Relaxed structures: TeSO4

In TeSO4, a fraction x of the S atoms was replaced by Se. Every composition used one cell of 12 atoms with 2 of these sites, and the atoms and the lattice relaxed.

TeSO4 (Ima2), relaxed in HSE06 (doubtful: two programs disagree under PBEsol):
{"group": "Ima2", "cell": {"a": 6.569, "b": 12.395, "c": 4.558}, "sites": [["O", "4b", 0.25, 0.0031, 0.3059], ["O", "4b", 0.25, 0.7023, 0.8809], ["O", "8c", 0.0718, 0.1357, 0.0066], ["S", "4b", 0.25, 0.1221, 0.2264], ["Te", "4b", 0.25, 0.639, 0.5061]]}

TeSO4 (Ima2), relaxed in PBEsol (doubtful: two programs disagree under PBEsol):
{"group": "Ima2", "cell": {"a": 6.611, "b": 12.336, "c": 4.396}, "sites": [["O", "4b", 0.25, 0.1993, 0.5986], ["O", "4b", 0.25, 0.5055, 0.1771], ["O", "8c", 0.0722, 0.6352, 0.5091], ["S", "4b", 0.25, 0.6249, 0.2741], ["Te", "4b", 0.25, 0.1373, 0.9995]]}

TeSO4 (Ima2), relaxed in r2SCAN (doubtful: two programs disagree under PBEsol):
{"group": "Ima2", "cell": {"a": 6.582, "b": 12.258, "c": 4.477}, "sites": [["O", "4b", 0.25, 0.0056, 0.3204], ["O", "4b", 0.25, 0.7012, 0.8863], ["O", "8c", 0.072, 0.1359, 0.9989], ["S", "4b", 0.25, 0.1253, 0.2279], ["Te", "4b", 0.25, 0.6372, 0.5002]]}

TeSO4 (Ima2), relaxed in r2SCAN+D4:
{"group": "Ima2", "cell": {"a": 6.568, "b": 12.149, "c": 4.406}, "sites": [["O", "4b", 0.25, 0.2007, 0.6103], ["O", "4b", 0.25, 0.5068, 0.1724], ["O", "8c", 0.072, 0.636, 0.5049], ["S", "4b", 0.25, 0.6269, 0.2712], ["Te", "4b", 0.25, 0.1361, 0.0037]]}

Te2SeSO8 (Cm), relaxed in PBEsol (doubtful: two programs disagree under PBEsol):
{"group": "Cm", "cell": {"a": 13.074, "b": 6.695, "c": 4.372, "beta": 107.77}, "sites": [["O", "2a", 0.0499, 0.5, 0.1954], ["O", "2a", 0.2506, 0, 0.3406], ["O", "2a", 0.2527, 0.5, 0.3114], ["O", "2a", 0.4498, 0, 0.6043], ["O", "4b", 0.1131, 0.187, 0.8422], ["O", "4b", 0.3906, 0.3231, 0.1334], ["S", "2a", 0.3727, 0.5, 0.349], ["Se", "2a", 0.1181, 0, 0.1203], ["Te", "2a", 0.1114, 0.5, 0.8465], ["Te", "2a", 0.3874, 0, 0.1466]]}

Te2SeSO8 (Cm), relaxed in r2SCAN+D4:
{"group": "Cm", "cell": {"a": 12.942, "b": 6.65, "c": 4.396, "beta": 108.31}, "sites": [["O", "2a", 0.0486, 0.5, 0.1823], ["O", "2a", 0.2503, 0, 0.3408], ["O", "2a", 0.2539, 0.5, 0.3194], ["O", "2a", 0.4515, 0, 0.5928], ["O", "4b", 0.1128, 0.187, 0.846], ["O", "4b", 0.3902, 0.3229, 0.1384], ["S", "2a", 0.3742, 0.5, 0.3542], ["Se", "2a", 0.1169, 0, 0.1201], ["Te", "2a", 0.1125, 0.5, 0.8454], ["Te", "2a", 0.3861, 0, 0.1413]]}

TeSeO4 (Ima2), relaxed in PBEsol (doubtful: two programs disagree under PBEsol):
{"group": "Ima2", "cell": {"a": 6.775, "b": 12.611, "c": 4.349}, "sites": [["O", "4b", 0.25, 0.004, 0.8261], ["O", "4b", 0.25, 0.2007, 0.8992], ["O", "8c", 0.0633, 0.6418, 0.9808], ["Se", "4b", 0.25, 0.6282, 0.252], ["Te", "4b", 0.25, 0.1392, 0.4937]]}

TeSeO4 (Ima2), relaxed in r2SCAN (doubtful: two programs disagree under PBEsol):
{"group": "Ima2", "cell": {"a": 6.744, "b": 12.558, "c": 4.462}, "sites": [["O", "4b", 0.25, 0.5044, 0.6794], ["O", "4b", 0.25, 0.7027, 0.6174], ["O", "8c", 0.0633, 0.1417, 0.5093], ["Se", "4b", 0.25, 0.1277, 0.2475], ["Te", "4b", 0.25, 0.6393, 0.0045]]}

TeSeO4 (Ima2), relaxed in r2SCAN+D4:
{"group": "Ima2", "cell": {"a": 6.727, "b": 12.455, "c": 4.389}, "sites": [["O", "4b", 0.25, 0.5035, 0.8281], ["O", "4b", 0.25, 0.7023, 0.8857], ["O", "8c", 0.0634, 0.1416, 0.9865], ["Se", "4b", 0.25, 0.1292, 0.2542], ["Te", "4b", 0.25, 0.6382, 0.4915]]}
